Relaxed structures from a DFT study of these cases:
- a Si dangling bond (backed by three Si) with added NH2 near the interface of HfO2 on Si(001)
- a Si dangling bond (backed by three Si) near the interface of HfO2 on Si(001)

They can include metastable forms and reference structures, such as a clean host or a free molecule. Learned potentials proposed many of the starting structures, and made any amorphous part.

A periodic cell (H5Hf39NO90Si104), relaxed in HSE06:
239
Lattice="10.8885 0 0 0 10.8885 0 -0.3885 -0.5417 31.6355" pbc="T T T"
O 1.346 9.36 0.186
O 1.195 4.145 0.306
Si 7.649 8.397 0.402
Si 0.174 10.486 0.409
Si 5.382 10.725 0.447
Si 2.411 3.076 0.564
Si 5.845 4.974 0.74
Si 10.876 5.192 0.66
Si 2.404 8.23 0.712
Si 7.457 3.186 0.772
Si 1.241 1.319 1.692
Si 9.339 9.488 1.705
Si 6.547 1.343 1.869
Si 9.315 4.038 1.943
Si 3.985 4.111 1.938
Si 6.704 6.804 1.904
Si 3.942 9.515 1.892
Si 1.146 6.752 1.977
Si 8.028 -0.013 3.122
Si 2.56 0.026 3.184
Si 10.736 2.61 3.155
Si 5.291 8.133 3.235
Si 10.635 8.158 3.206
Si 5.224 2.666 3.294
Si 2.596 5.45 3.277
Si 8.058 5.483 3.302
Si 9.364 1.312 4.548
Si 1.201 4.023 4.533
Si 1.164 9.53 4.519
Si 6.676 9.523 4.531
Si 3.88 1.325 4.635
Si 6.636 4.073 4.574
Si 3.919 6.814 4.625
Si 9.39 6.814 4.66
Si 5.299 -0.035 5.916
Si 10.709 -0.031 5.922
Si 8.011 2.697 5.903
Si 5.276 5.424 5.949
Si 10.766 5.407 5.925
Si 2.523 8.178 5.915
Si 7.994 8.177 5.947
Si 2.532 2.704 5.955
Si 1.168 1.338 7.284
Si 6.647 1.34 7.281
Si 3.909 4.064 7.308
Si 9.373 4.06 7.259
Si 1.21 6.784 7.298
Si 6.638 6.802 7.284
Si 3.913 9.51 7.265
Si 9.359 9.513 7.311
Si 2.557 -0.013 8.611
Si 5.283 2.695 8.648
Si 10.714 2.708 8.634
Si 8.018 5.434 8.603
Si 5.254 8.142 8.628
Si 7.995 -0.016 8.662
Si 2.563 5.431 8.673
Si 10.718 8.137 8.651
Si 3.892 1.334 9.996
Si 9.364 1.361 10.001
Si 1.182 4.055 10.01
Si 6.663 4.09 9.965
Si 3.94 6.785 10.026
Si 9.36 6.762 10.006
Si 1.218 9.51 9.974
Si 6.598 9.5 9.994
Si -0.128 0.003 11.317
Si 8.02 2.758 11.333
Si 7.938 8.095 11.323
Si 2.566 8.159 11.348
Si 5.233 -0.028 11.359
Si 2.546 2.698 11.369
Si 5.309 5.404 11.364
Si 10.725 5.412 11.383
Si 9.335 9.506 12.541
Si 6.581 1.437 12.61
Si 3.934 4.047 12.711
Si 1.243 6.773 12.697
Si 1.196 1.348 12.758
Si 9.369 4.067 12.777
Si 6.634 6.737 12.78
Si 3.891 9.494 12.763
Si 7.988 0.051 13.788
Si 10.654 8.138 13.889
Si 2.55 -0.002 14.138
Si -0.121 2.737 14.148
Si 5.265 2.699 14.112
Si 2.647 5.432 14.086
Si 5.233 8.092 14.11
Si 8.001 5.379 14.183
Si 6.689 9.594 15.132
Si 9.248 1.324 15.277
Si 1.094 9.436 15.293
Si 9.476 6.772 15.391
Si 3.962 1.302 15.546
Si 1.316 4.098 15.5
Si 6.598 4.026 15.573
Si 3.96 6.733 15.617
Si 8.121 8.348 16.417
Si 1.999 7.675 16.53
Si 10.331 10.598 16.526
Si 5.553 -0.024 16.732
Si 7.678 2.292 16.747
Si 0.366 5.889 16.688
Si 2.917 2.968 16.871
Si 5.166 5.199 17.092
O 9.186 9.493 17.178
O 6.633 1.111 17.279
O 6.998 7.663 17.323
O 4.036 4.028 17.521
H 8.373 2.832 17.94
O 10.642 0.384 17.999
O 5.026 9.89 17.955
N 2.076 8.48 18.098
O 0.043 5.496 18.225
H 1.272 9.086 18.196
O 2.349 2.331 18.261
O 5.77 5.731 18.517
H 2.001 7.807 18.849
Hf 6.019 7.988 19.053
Hf 9.24 10.251 19.303
O 7.757 8.97 19.418
Hf 0.999 1.443 19.468
O 4 7.798 19.645
Hf 3.647 9.919 19.65
O 1.654 10.411 19.677
O 10.563 2.866 19.765
O 8.604 6.158 19.845
O 8.07 0.893 19.869
O 4.31 1.018 19.942
O 5.973 2.99 20.036
Hf 10.135 4.88 19.95
Hf 3.959 3.14 20.244
O 10.146 8.769 20.295
O 2.512 4.553 20.511
Hf 6.844 4.949 20.455
O 8.517 3.79 20.644
O 5.483 9.695 20.583
O 10.456 0.409 20.775
Hf 6.23 0.855 20.764
O 6.559 7.11 20.759
O 2.098 2.002 21.07
O 4.843 5.033 21.083
Hf 3.378 6.58 21.189
Hf 8.416 7.855 21.177
Hf 9.193 2.018 21.373
O 0.357 5.277 21.539
Hf 0.866 9.593 21.499
O 1.535 7.645 21.569
O 2.981 10.025 21.636
O 7.618 9.884 21.888
O 7.304 1.915 22.175
O 4.088 2.844 22.262
Hf 1.661 3.804 22.292
O 9.158 6.353 22.422
O 4.455 7.626 22.381
O 6.924 4.932 22.509
O 5.252 0.431 22.641
O -0.227 2.819 22.555
Hf 3.208 0.837 22.731
O 10.186 8.734 22.845
Hf 5.706 9.097 22.752
O 3.058 5.401 22.96
Hf 0.176 6.767 23.003
Hf 5.049 4.505 23.249
O 1.09 -0.241 23.264
O 7.437 7.963 23.255
O 9.224 0.767 23.41
O 2.044 2.244 23.665
Hf 8.62 9.752 23.723
Hf 7.856 6.01 24.023
Hf 0.216 1.482 24.087
Hf 6.795 1.477 24.092
O 0.878 5.045 24.063
O 6.037 3.244 24.427
O 1.653 7.724 24.351
O 6.688 10.349 24.437
O 3.318 -0.265 24.492
O 5.757 5.981 24.531
O 9.952 6.653 24.844
O 4.996 8.584 24.767
Hf 2.635 5.981 24.959
O 3.695 4.233 25.113
O 8.57 4.421 25.224
Hf 1.677 9.576 25.274
O 0.268 2.856 25.544
O 5.134 1.333 25.586
O 8.882 9.607 25.709
O 0.744 0.4 25.79
O 8.001 1.502 25.772
Hf 10.532 4.8 25.774
O 7.673 7.041 25.852
Hf 4.808 10.269 25.892
Hf 5.698 7.249 26.109
Hf 4.395 2.979 26.43
O 3.676 6.826 26.497
O 1.432 5.651 26.552
Hf 9.432 7.768 26.574
O 0.368 8.712 26.737
Hf 7.814 3.281 26.847
O 3.078 9.49 26.785
O 5.953 4.167 26.92
O 6.248 9.191 27.058
Hf 8.037 -0.138 27.316
Hf 0.502 1.821 27.363
O 2.527 2.687 27.361
O 9.795 3.38 27.358
O 9.92 5.987 27.514
O 4.524 0.318 27.944
O 9.848 0.488 27.869
O 7.128 1.694 28.03
Hf 2.351 6.651 28.125
O 6.131 6.724 28.128
O 8.928 8.897 28.217
O 1.457 0.212 28.552
O 7.848 4.32 28.74
O 3.693 5.275 28.693
Hf -0.046 9.718 28.697
O 4.752 2.937 28.786
Hf 3.147 9.925 28.797
Hf 5.874 4.876 28.895
Hf 10.102 4.618 29.024
O 1.671 8.454 28.994
O 0.546 2.972 29.092
O 6.965 -0.451 29.19
Hf 2.517 3.613 29.175
O 1.22 5.355 29.189
Hf 6.386 8.477 29.183
Hf 5.666 1.154 29.283
O 4.411 8.461 29.265
O 7.5 7.375 30.515
O 10.238 10.24 30.526
O 4.47 -0.011 30.669
O 2.776 2.435 30.767
O 5.392 4.845 30.815
H 7.284 2.304 30.93
O 9.791 5.108 30.92
H 2.668 7.011 31.194
O 6.109 9.035 31.615

A periodic cell (H5Hf39NO90Si104), relaxed in HSE06:
239
Lattice="10.8885 0 0 0 10.8885 0 -0.3885 -0.5417 31.6355" pbc="T T T"
O 1.321 9.338 0.184
O 1.18 4.126 0.302
Si 7.63 8.381 0.395
Si 0.161 10.476 0.409
Si 5.359 10.708 0.441
Si 2.404 3.066 0.552
Si 5.827 4.964 0.736
Si 10.868 5.178 0.662
Si 2.384 8.213 0.71
Si 7.437 3.172 0.765
Si 1.233 1.306 1.686
Si 9.321 9.473 1.698
Si 6.529 1.327 1.861
Si 9.299 4.021 1.934
Si 3.97 4.097 1.937
Si 6.688 6.789 1.902
Si 3.923 9.497 1.889
Si 1.133 6.735 1.983
Si 8.008 -0.032 3.117
Si 10.72 2.591 3.147
Si 2.543 0.007 3.182
Si 5.272 8.114 3.233
Si 10.615 8.141 3.203
Si 5.206 2.647 3.289
Si 2.58 5.43 3.28
Si 8.041 5.463 3.297
Si 9.348 1.292 4.542
Si 1.183 4 4.53
Si 1.146 9.51 4.517
Si 6.658 9.502 4.528
Si 3.864 1.304 4.632
Si 6.619 4.052 4.571
Si 3.903 6.794 4.627
Si 9.371 6.793 4.655
Si 5.28 -0.058 5.914
Si 10.689 -0.053 5.92
Si 7.993 2.674 5.9
Si 5.258 5.4 5.949
Si 10.745 5.382 5.92
Si 2.503 8.155 5.916
Si 7.974 8.153 5.943
Si 2.512 2.68 5.952
Si 1.15 1.313 7.284
Si 6.628 1.315 7.278
Si 3.889 4.038 7.307
Si 9.354 4.036 7.258
Si 1.188 6.755 7.295
Si 6.62 6.779 7.284
Si 3.895 9.487 7.265
Si 9.34 9.487 7.308
Si 2.536 -0.04 8.611
Si 5.261 2.666 8.646
Si 10.695 2.683 8.634
Si 7.998 5.409 8.602
Si 5.234 8.117 8.629
Si 10.694 8.105 8.648
Si 7.973 -0.044 8.66
Si 2.539 5.401 8.672
Si 3.873 1.304 9.998
Si 9.346 1.331 9.995
Si 1.162 4.025 10.017
Si 6.642 4.062 9.961
Si 9.336 6.734 10.011
Si 3.914 6.757 10.02
Si 1.199 9.473 9.968
Si 6.58 9.473 9.998
Si 10.737 -0.04 11.305
Si 8 2.727 11.324
Si 7.912 8.065 11.333
Si 5.212 -0.059 11.365
Si 2.525 2.661 11.376
Si 5.279 5.375 11.354
Si 10.704 5.386 11.387
Si 2.545 8.128 11.351
Si 9.318 9.474 12.548
Si 6.563 1.41 12.607
Si 1.178 1.285 12.748
Si 3.91 4.024 12.712
Si 1.221 6.748 12.707
Si 9.345 4.033 12.77
Si 6.585 6.71 12.779
Si 3.871 9.456 12.772
Si 7.965 0.02 13.787
Si 10.647 8.122 13.909
Si -0.145 2.67 14.116
Si 5.248 2.676 14.106
Si 2.625 5.406 14.095
Si 5.187 8.049 14.14
Si 2.528 -0.056 14.155
Si 7.955 5.346 14.158
Si 6.668 9.56 15.129
Si 9.234 1.282 15.278
Si 9.428 6.732 15.352
Si 1.092 9.386 15.359
Si 3.957 1.269 15.534
Si 1.302 4.005 15.451
Si 6.574 4.003 15.573
Si 3.886 6.715 15.671
Si 8.114 8.324 16.407
Si 10.323 10.564 16.54
Si 0.263 5.733 16.602
Si 1.821 7.533 16.595
Si 5.554 -0.035 16.727
Si 7.675 2.276 16.737
Si 2.915 2.933 16.854
Si 5.136 5.184 17.085
O 9.163 9.471 17.181
O 6.631 1.098 17.284
O 6.987 7.638 17.311
O 4.023 3.994 17.536
H 8.371 2.819 17.929
O 10.611 0.375 18.009
O 5.016 9.898 17.965
O -0.058 5.358 18.15
O 2.333 2.303 18.241
N 1.422 7.967 18.188
O 5.732 5.735 18.511
H 1.432 8.9 18.572
H 1.072 7.281 18.835
Hf 5.995 7.985 19.012
Hf 9.231 10.226 19.304
Hf 1.005 1.409 19.446
O 7.729 8.969 19.405
O 3.962 7.916 19.587
O 1.715 10.338 19.567
Hf 3.732 10.02 19.734
O 10.571 2.832 19.776
O 8.094 0.894 19.892
O 4.346 1.088 19.945
Hf 10.116 4.849 19.936
O 8.594 6.148 19.855
O 5.984 3.023 20.061
Hf 3.95 3.194 20.22
O 10.117 8.766 20.336
O 2.5 4.593 20.481
Hf 6.845 4.961 20.457
O 8.518 3.777 20.649
O 5.522 9.769 20.648
O 6.53 7.119 20.728
O 10.505 0.386 20.772
Hf 6.261 0.936 20.789
O 2.101 2.011 21.047
O 4.83 5.076 21.062
Hf 3.37 6.649 21.141
Hf 8.379 7.858 21.176
Hf 9.232 2.013 21.38
O 0.344 5.296 21.516
Hf 0.869 9.608 21.507
O 1.537 7.669 21.572
O 2.967 10.095 21.65
O 7.66 9.891 21.895
O 7.342 1.947 22.206
O 4.048 2.911 22.243
Hf 1.669 3.841 22.274
O 4.447 7.697 22.336
O 9.154 6.383 22.43
O 6.916 4.952 22.506
O -0.209 2.844 22.553
O 5.258 0.506 22.66
Hf 3.209 0.894 22.753
Hf 5.723 9.144 22.771
O 3.049 5.468 22.93
O 10.233 8.766 22.886
Hf 0.176 6.786 22.994
Hf 5.024 4.558 23.229
O 7.43 7.976 23.249
O 1.108 -0.203 23.268
O 9.265 0.777 23.401
O 2.05 2.293 23.67
Hf 8.646 9.774 23.723
Hf 7.857 6.025 24.029
Hf 0.229 1.513 24.093
Hf 6.788 1.507 24.114
O 0.88 5.071 24.054
O 1.655 7.758 24.346
O 5.953 3.252 24.415
O 6.702 10.374 24.421
O 3.325 -0.221 24.506
O 5.759 6.009 24.523
O 9.954 6.669 24.845
O 4.996 8.613 24.769
Hf 2.629 6.025 24.95
O 3.681 4.281 25.087
O 8.567 4.433 25.233
Hf 1.677 9.604 25.272
O 5.161 1.342 25.629
O 0.277 2.886 25.55
O 8.873 9.627 25.716
O 0.748 0.429 25.794
O 8.006 1.53 25.775
Hf 10.539 4.826 25.776
O 7.678 7.061 25.848
Hf 4.796 10.286 25.915
Hf 5.703 7.272 26.108
Hf 4.415 3.027 26.388
O 3.683 6.854 26.489
O 1.435 5.691 26.55
Hf 9.438 7.789 26.575
O 0.365 8.742 26.729
O 3.068 9.513 26.792
Hf 7.836 3.296 26.878
O 5.975 4.186 26.914
O 6.245 9.201 27.062
Hf 8.043 -0.129 27.328
O 2.55 2.708 27.344
Hf 0.516 1.843 27.366
O 9.814 3.406 27.369
O 9.925 6.009 27.518
O 9.853 0.513 27.87
O 4.528 0.312 27.963
O 7.14 1.7 28.045
Hf 2.378 6.68 28.126
O 6.14 6.735 28.121
O 8.935 8.918 28.219
O 1.462 0.233 28.557
O 3.714 5.287 28.672
Hf -0.043 9.738 28.697
O 4.767 2.948 28.782
O 7.855 4.33 28.753
Hf 3.143 9.943 28.819
Hf 5.885 4.888 28.899
Hf 10.139 4.643 29.03
O 1.662 8.473 28.995
O 0.574 2.993 29.089
O 6.959 -0.45 29.198
Hf 2.549 3.624 29.162
O 1.247 5.375 29.187
O 4.38 8.433 29.238
Hf 6.362 8.481 29.187
Hf 5.671 1.164 29.29
O 7.478 7.363 30.505
O 10.236 10.247 30.526
O 4.445 -0.036 30.656
O 2.782 2.441 30.759
O 5.374 4.844 30.813
H 7.261 2.289 30.921
O 9.799 5.117 30.921
H 2.647 6.995 31.191
O 6.083 9.017 31.599
